Relaxed structures: I-4 Ni3P(110) on R-3 Y6WO12(10-11)

3 cells of Ni3P(110) on 2 of Y6WO12(10-11), with [1-11] along [1-10-1]; the film is strained by +4.0% and −3.3% in the plane and −0.3% along its normal. The learned potential PET-MAD placed the film on the substrate, for up to three pairs of terminations. DFT then relaxed up to 6 Å on each side of the interface, with the rest of the substrate held and the rest of the film rigid, and the same atoms of each slab alone.

The interface (72 Ni, 72 O, 24 P, 6 W and 36 Y atoms), relaxed in r2SCAN+rVV10:
210
Lattice="6.4185 0 0 -1.9337 12.6905 0 0 0 44.8" pbc="T T F"
O 4.346 0.908 7.237
O 3.379 7.253 7.237
O 0.567 2.704 7.353
O -0.4 9.049 7.353
Y 2.611 1.9 7.623
Y 1.644 8.245 7.623
O 3.005 4.144 8.101
O 2.038 10.489 8.101
Y 0.796 4.567 8.27
Y -0.17 10.912 8.27
O 1.367 0.31 8.548
O 0.4 6.656 8.548
Y 5.761 1.414 8.694
Y 4.794 7.759 8.694
O 5.439 3.817 9.464
O 4.472 10.162 9.464
O 3.285 2.219 9.785
O 2.318 8.564 9.785
W 3.622 4.142 9.89
W 2.655 10.488 9.89
O 3.789 6.002 10.067
O 2.822 12.347 10.067
O 1.663 4.468 10.337
O 0.696 10.813 10.337
Y 2.201 0.444 10.77
Y 1.234 6.79 10.77
O 0.281 1.538 10.862
O -0.686 7.883 10.862
O 4.097 3.985 11.748
O 3.13 10.331 11.748
Y 0.053 3.515 11.8
Y -0.914 9.86 11.8
Y 5.477 0.178 12.278
Y 4.51 6.523 12.278
O 0.095 5.676 12.399
O -0.872 12.021 12.399
O 3.373 0.828 12.545
O 2.406 7.173 12.545
O 5.596 2.142 13.396
O 4.63 8.487 13.396
O 1.489 3.639 13.542
O 0.522 9.984 13.542
Y 3.493 2.792 13.663
Y 2.526 9.137 13.663
Y 1.546 5.776 14.134
Y 0.579 12.121 14.134
O 3.923 5.354 14.246
O 2.956 11.7 14.246
O 2.241 1.416 14.989
O 1.274 7.761 14.989
Y 0.317 2.59 15.199
Y -0.649 8.935 15.199
O -0.076 4.934 15.633
O -1.043 11.28 15.633
O 4.267 3.307 15.893
O 3.3 9.653 15.893
W 4.485 5.22 16.093
W 3.518 11.565 16.093
O 5.669 0.787 16.293
O 4.702 7.132 16.293
O 2.627 5.505 16.553
O 1.66 11.851 16.553
Y 3.2 1.505 16.987
Y 2.234 7.85 16.987
O 1.277 2.679 17.196
O 0.31 9.024 17.196
O 5.047 5.086 17.94
O 4.08 11.431 17.94
Y 1.006 4.664 18.052
Y 0.039 11.01 18.052
Y 0.025 1.303 18.523
Y -0.942 7.648 18.523
O 2.029 0.456 18.644
O 1.062 6.801 18.644
O 4.34 1.953 18.79
O 3.373 8.298 18.79
O 0.145 3.267 19.641
O -0.822 9.612 19.641
O 2.435 4.734 19.801
O 1.512 11.131 19.772
Y 4.466 3.931 19.901
Y 3.493 10.227 19.922
Y 3.495 0.579 20.384
O 4.811 6.448 20.365
Y 2.46 6.889 20.395
O 5.918 0.092 20.532
O 2.207 8.914 21.244
O 3.317 2.528 21.357
Y 0.317 10.085 21.406
Y 1.335 3.676 21.456
O 0.028 12.366 21.916
O 5.19 4.464 22.023
O 0.821 5.955 21.964
W 5.27 6.367 22.241
O 4.329 10.739 22.211
O -0.764 8.247 22.282
W -1.886 12.612 22.355
O 0.285 1.862 22.509
O 3.445 6.627 22.592
O 4.69 0.201 22.894
Y 2.97 8.799 23.331
Y 4.379 2.845 23.359
O 2.332 3.801 23.547
O 1.122 10.11 23.545
O -0.783 6.412 24.082
Y 1.088 12.164 24.205
O -1.133 12.592 24.238
Y 1.263 5.537 24.27
Y -0.236 8.63 24.506
Y 1.19 2.168 24.639
O -0.321 3.725 24.618
O 1.712 7.615 24.723
O 3.301 1.582 24.824
O 4.203 9.068 25.008
Ni -1.256 12.351 26.413
Ni -0.264 3.738 26.572
Ni 1.368 7.82 26.669
Ni 3.914 8.289 26.715
Ni 3.735 1.875 26.759
Ni 2.662 12.105 26.828
P 5.832 1.331 26.981
Ni 2.291 3.901 26.995
Ni 5.435 6.287 27.073
P 2.573 9.907 27.139
Ni 0.516 10.525 27.061
P 1.054 5.587 27.184
P 2.58 0.049 27.432
P 4.281 4.367 27.5
P -0.544 8.578 27.553
Ni 1.354 1.855 27.815
Ni 3.053 6.22 27.839
Ni 4.533 10.476 27.908
Ni 5.356 2.688 28.658
Ni 0.626 6.976 28.826
Ni 5.841 0.162 28.889
Ni 2.411 8.629 28.926
Ni 2.051 11.185 28.914
Ni 0.773 4.302 28.969
Ni 4.628 7.822 29.233
Ni 3.417 1.084 29.281
Ni 3.075 3.579 29.317
Ni -0.331 12.041 29.269
Ni 4.904 5.351 29.405
Ni 0.038 9.584 29.425
Ni 1.082 2.026 30.226
Ni 2.606 6.266 30.269
Ni 4.111 10.512 30.302
P 5.346 1.489 30.527
P 0.424 5.71 30.586
P 1.949 9.939 30.623
P 2.265 0.452 31.12
Ni 5.712 3.631 31.093
Ni 0.826 7.886 31.143
Ni 2.326 12.193 31.145
P 3.74 4.655 31.166
P -1.159 8.891 31.155
Ni 3.511 2.353 31.499
Ni 1.66 4.115 31.493
Ni 5.009 6.637 31.527
Ni 3.189 8.361 31.507
Ni 0.095 10.887 31.537
Ni -1.734 12.622 31.495
Ni 5.447 1.666 32.848
Ni 0.524 5.896 32.848
Ni 2.019 10.126 32.848
Ni 1.529 1.79 32.911
Ni 3.024 6.02 32.911
Ni 4.519 10.25 32.911
P 0.279 3.551 33.216
Ni 4.554 4.127 33.228
P 1.774 7.782 33.216
Ni -0.37 8.357 33.228
P 3.269 12.012 33.216
Ni 1.125 12.587 33.228
P 3.497 2.172 33.801
P 4.992 6.403 33.801
P 0.069 10.633 33.801
Ni 2.184 4.018 34.108
Ni 3.679 8.249 34.108
Ni -1.244 12.479 34.108
Ni 4.723 0.582 34.978
Ni -0.201 4.812 34.978
Ni 1.294 9.042 34.978
Ni 0.1 2.305 35.1
Ni 1.595 6.535 35.1
Ni 3.09 10.766 35.1
Ni 2.318 1.452 35.447
Ni 3.813 5.682 35.447
Ni -1.11 9.912 35.447
Ni 4.168 3.211 35.551
Ni -0.755 7.442 35.551
Ni 0.74 11.672 35.551
Ni 1.861 4.148 36.515
Ni 3.356 8.378 36.515
Ni -1.568 12.608 36.515
P -0.276 3.642 36.904
P 1.219 7.872 36.904
P 2.714 12.102 36.904
Ni 4.953 1.606 37.255
Ni 0.029 5.836 37.255
Ni 1.524 10.066 37.255
P 3.012 2.522 37.432
P 4.506 6.752 37.432
P -0.417 10.983 37.432
Ni 0.962 1.997 37.46
Ni 2.456 6.228 37.46
Ni 3.951 10.458 37.46
Ni 2.765 0.217 37.607
Ni 4.26 4.448 37.607
Ni -0.664 8.678 37.607

The strained slab of I-4 Ni3P(110) alone (72 Ni and 24 P atoms), relaxed in r2SCAN+rVV10:
96
Lattice="6.4185 0 0 -1.9337 12.6905 0 0 0 24" pbc="T T F"
Ni -0.274 3.741 6.57
Ni 1.22 7.971 6.57
Ni 2.716 12.201 6.57
P 5.943 1.442 6.736
Ni 2.254 3.948 6.704
P 1.02 5.672 6.736
Ni 3.748 8.178 6.703
P 2.514 9.902 6.735
Ni -1.175 12.408 6.705
Ni 3.905 2.065 6.913
Ni 5.4 6.296 6.913
Ni 0.476 10.526 6.912
P 2.738 0.175 7.268
P 4.233 4.405 7.268
P -0.691 8.635 7.267
Ni 1.438 1.962 7.654
Ni 2.933 6.192 7.654
Ni 4.427 10.422 7.654
Ni 5.511 2.724 8.631
Ni 0.587 6.954 8.631
Ni 2.081 11.184 8.63
Ni 5.81 0.188 8.726
Ni 0.887 4.418 8.726
Ni 2.382 8.648 8.726
Ni 3.119 3.579 9.062
Ni 4.614 7.809 9.062
Ni -0.31 12.039 9.062
Ni 3.443 1.1 9.188
Ni 4.939 5.33 9.187
Ni 0.015 9.56 9.187
Ni 1.132 2.055 10.071
Ni 2.627 6.285 10.071
Ni 4.122 10.515 10.07
P 5.381 1.498 10.385
P 0.458 5.728 10.385
P 1.953 9.958 10.385
P 2.277 0.44 10.945
Ni 5.764 3.682 10.936
P 3.772 4.67 10.945
Ni 0.841 7.912 10.937
P -1.151 8.9 10.945
Ni 2.335 12.142 10.936
Ni 3.532 2.411 11.316
Ni 1.703 4.151 11.308
Ni 5.027 6.641 11.316
Ni 3.198 8.382 11.308
Ni 0.104 10.87 11.316
Ni -1.726 12.611 11.308
Ni 5.461 1.68 12.647
Ni 0.538 5.91 12.647
Ni 2.033 10.14 12.647
Ni 1.543 1.804 12.71
Ni 3.038 6.034 12.71
Ni 4.533 10.264 12.71
P 0.293 3.565 13.015
Ni 4.568 4.141 13.027
P 1.788 7.796 13.015
Ni -0.356 8.371 13.027
P 3.283 12.026 13.015
Ni 1.139 12.601 13.027
P 3.511 2.187 13.6
P 5.006 6.417 13.6
P 0.083 10.647 13.6
Ni 2.198 4.032 13.907
Ni 3.693 8.263 13.907
Ni -1.23 12.493 13.907
Ni 4.737 0.596 14.777
Ni -0.187 4.826 14.777
Ni 1.308 9.056 14.777
Ni 0.114 2.319 14.899
Ni 1.609 6.549 14.899
Ni 3.104 10.78 14.899
Ni 2.332 1.466 15.246
Ni 3.827 5.696 15.246
Ni -1.096 9.926 15.246
Ni 4.182 3.225 15.35
Ni -0.741 7.456 15.35
Ni 0.754 11.686 15.35
Ni 1.875 4.162 16.314
Ni 3.37 8.392 16.314
Ni -1.554 12.622 16.314
P -0.262 3.656 16.704
P 1.233 7.886 16.704
P 2.728 12.117 16.704
Ni 4.967 1.62 17.055
Ni 0.043 5.85 17.055
Ni 1.538 10.081 17.055
P 3.025 2.536 17.231
P 4.52 6.766 17.231
P -0.403 10.996 17.231
Ni 0.975 2.011 17.259
Ni 2.47 6.242 17.259
Ni 3.965 10.472 17.259
Ni 2.779 0.232 17.406
Ni 4.274 4.462 17.406
Ni -0.65 8.692 17.406

The interface (72 Ni, 72 O, 24 P, 6 W and 36 Y atoms), relaxed in r2SCAN+rVV10:
210
Lattice="6.4185 0 0 -1.9337 12.6905 0 0 0 44.8" pbc="T T F"
O 5.461 5.698 7.061
O 4.495 12.043 7.061
O 3.87 2.606 7.339
O 2.904 8.952 7.339
Y 4.643 0.213 7.439
Y 3.676 6.558 7.439
O 2.247 1.038 8.472
W 2.546 2.84 8.535
O 2.632 4.826 8.462
O 1.28 7.383 8.472
W 1.58 9.185 8.535
O 1.666 11.171 8.462
O 0.691 3.163 8.672
O -0.276 9.508 8.672
Y 0.167 5.489 8.883
Y -0.8 11.834 8.883
O 5.541 0.441 9.323
O 4.575 6.786 9.323
O 3.304 2.874 10.207
O 2.337 9.22 10.207
Y 5.649 2.377 10.31
Y 4.682 8.722 10.31
Y 3.497 5.376 10.71
Y 2.53 11.722 10.71
O 5.543 4.525 10.761
O 4.576 10.87 10.761
O 1.397 6.01 10.977
O 0.43 12.355 10.977
O 4.669 0.988 11.853
O 3.702 7.333 11.853
O 0.583 2.51 12.006
O -0.384 8.855 12.006
Y 2.553 1.578 12.12
Y 1.586 7.923 12.12
Y 0.579 4.65 12.583
Y -0.388 10.995 12.583
O 2.956 4.229 12.695
O 1.989 10.574 12.695
O 1.274 0.291 13.438
O 0.307 6.636 13.438
Y 5.769 1.464 13.648
Y 4.802 7.81 13.648
O 5.376 3.809 14.082
O 4.409 10.154 14.082
O 3.3 2.182 14.342
O 2.334 8.527 14.342
W 3.518 4.095 14.542
W 2.551 10.44 14.542
O 3.735 6.007 14.741
O 2.769 12.352 14.741
O 1.66 4.38 15.002
O 0.693 10.726 15.002
Y 2.234 0.38 15.436
Y 1.267 6.725 15.436
O 0.31 1.553 15.645
O -0.657 7.899 15.645
O 4.08 3.96 16.389
O 3.113 10.306 16.389
Y 0.039 3.539 16.501
Y -0.928 9.884 16.501
Y 5.477 0.178 16.972
Y 4.51 6.523 16.972
O 0.095 5.676 17.093
O -0.872 12.021 17.093
O 3.373 0.828 17.239
O 2.406 7.173 17.239
O 5.596 2.142 18.09
O 4.63 8.487 18.09
O 1.489 3.639 18.236
O 0.522 9.984 18.236
Y 3.493 2.792 18.357
Y 2.526 9.137 18.357
Y 1.546 5.776 18.828
Y 0.579 12.121 18.828
O 3.923 5.354 18.94
O 2.956 11.7 18.94
O 2.241 1.416 19.683
O 1.274 7.761 19.683
Y 0.304 2.616 19.905
Y -0.652 8.919 19.898
O -0.099 4.955 20.243
O -1.033 11.278 20.294
O 4.279 3.284 20.555
O 3.309 9.652 20.563
W 4.504 5.208 20.785
W 3.534 11.577 20.758
O 5.675 0.785 21.016
O 4.697 7.121 21.069
O 2.661 5.463 21.309
O 1.687 11.863 21.256
Y 3.186 1.545 21.674
Y 2.272 7.847 21.655
O 1.256 2.698 21.927
O 0.338 9.021 21.887
O 5.138 4.931 22.589
O 4.144 11.38 22.578
Y 0.07 11.006 22.706
Y 1.048 4.584 22.952
O 2.016 0.446 23.307
Y -0.008 1.309 23.29
O 1.11 6.773 23.295
Y -0.884 7.72 23.308
O 3.356 8.446 23.509
O 4.235 2.056 23.55
O -0.748 9.675 24.394
O 0.11 3.163 24.514
Y 3.625 10.443 24.529
O 1.486 11.057 24.462
Y 4.51 4.077 24.594
O 2.435 4.717 24.697
O 4.756 6.358 24.916
Y 2.618 6.891 24.897
O 5.695 0.012 24.965
Y 3.502 0.5 24.95
Ni 0.269 10.379 25.917
Ni -0.043 2.876 26.45
Ni 6.278 0.141 26.814
Ni 2.18 4.391 26.813
Ni 5.103 6.603 26.799
Ni 1.151 6.813 27.104
Ni 2.615 10.901 27.121
Ni 3.536 2.242 27.201
P 0.039 4.917 27.197
P 1.496 9.032 27.166
Ni 3.61 8.616 27.329
P 1.454 1.753 27.504
P -1.481 10.546 27.486
Ni 0.329 12.282 27.621
P 3.206 6.159 27.722
P 4.269 0.312 27.838
Ni 4.517 4.304 27.986
Ni -0.411 8.622 28.055
Ni 0.61 3.476 28.771
Ni 2.03 7.705 29.033
Ni 3.729 11.84 29.02
Ni 5.226 1.856 29.051
Ni 0.126 6.008 29.162
Ni 1.683 10.197 29.184
Ni 4.393 6.865 29.411
Ni 1.092 0.804 29.464
Ni 2.872 2.595 29.499
Ni 2.565 5.05 29.508
Ni -0.499 10.931 29.492
Ni 4.046 9.326 29.621
Ni 1.523 12.648 30.01
Ni 4.925 4.115 30.379
Ni -0.032 8.35 30.447
P 5.607 0.483 30.741
P 0.665 4.62 30.706
P 2.169 8.892 30.802
Ni 0.328 2.472 31.221
P 2.305 1.432 31.286
P 3.758 5.703 31.287
Ni 1.76 6.692 31.297
Ni 3.262 11.038 31.294
P -1.175 9.953 31.359
Ni 4.356 2.031 31.635
Ni 2.515 3.768 31.683
Ni -0.592 6.219 31.662
Ni 4.011 7.946 31.701
Ni 0.919 10.512 31.657
Ni -0.899 12.26 31.654
Ni 5.503 0.264 33.003
Ni 0.58 4.494 33.003
Ni 2.075 8.724 33.003
Ni 3.003 0.14 33.066
Ni 4.498 4.37 33.066
Ni -0.426 8.601 33.066
Ni 1.473 2.034 33.383
P 5.748 2.609 33.371
Ni 2.968 6.264 33.383
P 0.824 6.839 33.371
Ni 4.463 10.494 33.383
P 2.319 11.069 33.371
P 2.53 3.988 33.956
P 4.025 8.218 33.956
P -0.899 12.448 33.956
Ni 3.843 2.142 34.263
Ni 5.338 6.372 34.263
Ni 0.414 10.602 34.263
Ni -0.191 1.348 35.133
Ni 1.304 5.578 35.133
Ni 2.799 9.808 35.133
Ni -0.492 3.855 35.255
Ni 1.003 8.085 35.255
Ni 2.498 12.315 35.255
Ni 2.214 0.478 35.602
Ni 3.709 4.709 35.602
Ni -1.215 8.939 35.602
Ni 1.859 2.949 35.706
Ni 3.354 7.179 35.706
Ni -1.57 11.409 35.706
Ni 4.166 2.012 36.67
Ni -0.757 6.242 36.67
Ni 0.737 10.473 36.67
P -0.115 2.518 37.059
P 1.38 6.748 37.059
P 2.875 10.978 37.059
Ni 5.998 0.324 37.41
Ni 1.074 4.554 37.41
Ni 2.569 8.784 37.41
P 3.016 3.638 37.587
Ni 5.066 4.163 37.615
P 4.511 7.868 37.587
Ni 0.142 8.393 37.615
P -0.413 12.098 37.587
Ni 1.637 12.623 37.615
Ni 1.768 1.712 37.762
Ni 3.262 5.943 37.762
Ni 4.757 10.173 37.762

The interface (72 Ni, 72 O, 24 P, 6 W and 36 Y atoms), relaxed in r2SCAN+rVV10:
210
Lattice="6.4185 0 0 -1.9337 12.6905 0 0 0 44.8" pbc="T T F"
O 3.315 2.957 7.086
O 2.348 9.302 7.086
Y 5.414 2.535 7.211
Y 4.447 8.88 7.211
O 5.459 4.581 7.663
Y 3.364 5.119 7.711
O 4.492 10.927 7.663
Y 2.397 11.464 7.711
O 1.437 6.046 7.797
O 0.47 12.392 7.797
O 4.743 0.945 8.539
O 3.776 7.29 8.539
Y 2.533 1.624 8.792
O 0.517 2.553 8.786
Y 1.567 7.969 8.792
O -0.449 8.898 8.786
Y 0.474 4.734 9.318
Y -0.493 11.079 9.318
O 2.845 4.269 9.606
O 1.878 10.614 9.606
O 1.267 0.323 10.275
O 0.3 6.669 10.275
Y 5.773 1.453 10.479
Y 4.806 7.798 10.479
O 5.351 3.812 10.904
O 4.385 10.157 10.904
O 3.323 2.181 11.146
O 2.356 8.526 11.146
W 3.497 4.072 11.417
W 2.53 10.417 11.417
O 3.741 6.007 11.584
O 2.774 12.352 11.584
O 1.683 4.374 11.939
O 0.716 10.72 11.939
Y 2.234 0.38 12.279
Y 1.267 6.725 12.279
O 0.31 1.553 12.488
O -0.657 7.899 12.488
O 4.08 3.96 13.231
O 3.113 10.306 13.231
Y 0.039 3.539 13.343
Y -0.928 9.884 13.343
Y 5.477 0.178 13.814
Y 4.51 6.523 13.814
O 0.095 5.676 13.936
O -0.872 12.021 13.936
O 3.373 0.828 14.081
O 2.406 7.173 14.081
O 5.596 2.142 14.932
O 4.63 8.487 14.932
O 1.489 3.639 15.078
O 0.522 9.984 15.078
Y 3.493 2.792 15.199
Y 2.526 9.137 15.199
Y 1.546 5.776 15.67
Y 0.579 12.121 15.67
O 3.923 5.354 15.782
O 2.956 11.7 15.782
O 2.241 1.416 16.526
O 1.274 7.761 16.526
Y 0.317 2.59 16.735
Y -0.649 8.935 16.735
O -0.076 4.934 17.169
O -1.043 11.28 17.169
O 4.267 3.307 17.43
O 3.3 9.653 17.43
W 4.485 5.22 17.629
W 3.518 11.565 17.629
O 5.669 0.787 17.829
O 4.702 7.132 17.829
O 2.627 5.505 18.089
O 1.66 11.851 18.089
Y 3.2 1.505 18.523
Y 2.234 7.85 18.523
O 1.277 2.679 18.733
O 0.31 9.024 18.733
O 5.047 5.086 19.476
O 4.08 11.431 19.476
Y 1.006 4.664 19.588
Y 0.039 11.01 19.588
Y 0.027 1.367 20.018
Y -0.961 7.713 20.045
O 2.007 0.458 20.139
O 1.011 6.808 20.165
O 4.328 1.98 20.324
O 3.338 8.294 20.329
O 0.182 3.271 21.248
O -0.791 9.616 21.216
Y 4.451 3.935 21.435
O 2.427 4.792 21.367
O 1.498 11.104 21.365
Y 3.504 10.221 21.456
O 5.81 0.027 21.789
Y 3.396 0.576 21.902
Y 2.364 6.912 21.888
O 4.745 6.446 21.967
O 3.203 2.608 22.786
O 2.4 8.841 22.877
Y 1.271 3.709 23.231
Y 0.394 10.177 23.186
O -0.201 12.489 23.239
W 6.307 0.053 23.533
O 0.867 6.047 23.472
O 5.288 4.42 23.614
W -0.969 6.422 23.669
O 4.349 10.819 23.708
O -0.72 8.231 23.817
O 0.149 1.843 23.91
O 4.527 0.346 24.012
Y 4.337 2.608 24.611
O 3.943 6.555 24.724
Y 3.401 9.079 24.805
O 1.657 10.304 24.907
O 2.286 3.216 25.339
Ni 4.212 6.192 26.646
Ni 1.718 10.699 26.732
Ni 2.666 1.993 26.836
Ni 0.331 6.401 26.843
Ni 1.138 3.863 26.866
Ni -0.826 10.389 27.034
P 3.912 0.255 27.104
Ni 5.193 2.088 27.051
P 5.5 4.49 27.07
P 0.397 8.651 27.141
Ni 4.051 12.324 27.169
Ni 2.449 8.023 27.324
P 2.273 5.749 27.523
P 0.733 1.491 27.614
P 3.601 10.023 27.674
Ni 3.568 3.992 27.963
Ni 4.876 8.155 27.97
Ni 0.055 12.418 27.956
Ni -0.43 3.244 28.892
Ni 2.393 11.617 28.891
Ni 5.466 5.719 28.96
Ni 0.833 7.375 28.987
Ni 0.624 9.941 29.02
Ni 4.016 1.508 29.076
Ni 3.289 6.54 29.341
Ni 1.832 2.309 29.38
Ni 1.487 4.818 29.401
Ni -1.611 10.793 29.419
Ni -0.018 0.575 29.516
Ni 2.964 9.021 29.548
Ni 3.801 3.852 30.353
Ni -1.148 8.074 30.393
Ni 0.369 12.319 30.387
P 4.476 0.17 30.69
P -0.469 4.44 30.671
P 1.027 8.63 30.705
Ni 5.586 2.262 31.225
P 2.634 5.45 31.224
Ni 2.153 10.703 31.243
P 1.155 1.25 31.265
Ni 0.64 6.404 31.25
P 4.141 9.693 31.282
Ni 3.229 1.764 31.614
Ni 1.386 3.533 31.598
Ni 4.694 5.98 31.611
Ni 2.869 7.693 31.636
Ni -0.203 10.22 31.611
Ni 4.382 11.961 31.643
Ni 4.38 0.002 32.957
Ni 3.374 4.109 33.02
Ni -0.544 4.232 32.957
Ni 4.869 8.339 33.02
Ni 0.951 8.463 32.957
Ni -0.054 12.569 33.02
Ni 0.35 1.772 33.337
P 4.624 2.347 33.325
Ni 1.845 6.002 33.337
P -0.299 6.577 33.325
Ni 3.34 10.232 33.337
P 1.196 10.807 33.325
P 1.406 3.726 33.91
P 2.901 7.956 33.91
P 4.396 12.186 33.91
Ni 2.719 1.88 34.217
Ni 4.214 6.11 34.217
Ni -0.709 10.34 34.217
Ni 5.104 1.086 35.087
Ni 0.181 5.317 35.087
Ni 1.676 9.547 35.087
Ni 4.803 3.593 35.209
Ni -0.12 7.823 35.209
Ni 1.375 12.054 35.209
Ni 1.091 0.217 35.556
Ni 2.585 4.447 35.556
Ni 4.08 8.677 35.556
Ni 0.735 2.687 35.66
Ni 2.23 6.917 35.66
Ni 3.725 11.147 35.66
Ni 3.043 1.751 36.624
Ni 4.537 5.981 36.624
Ni -0.386 10.211 36.624
P 5.18 2.256 37.014
P 0.256 6.486 37.014
P 1.751 10.717 37.014
Ni 4.874 0.062 37.365
Ni -0.049 4.292 37.365
Ni 1.446 8.522 37.365
P 1.892 3.376 37.541
P 3.387 7.606 37.541
P -1.536 11.837 37.541
Ni 3.942 3.901 37.569
Ni -0.981 8.131 37.569
Ni 0.514 12.361 37.569
Ni 0.644 1.451 37.716
Ni 2.139 5.681 37.716
Ni 3.634 9.911 37.716
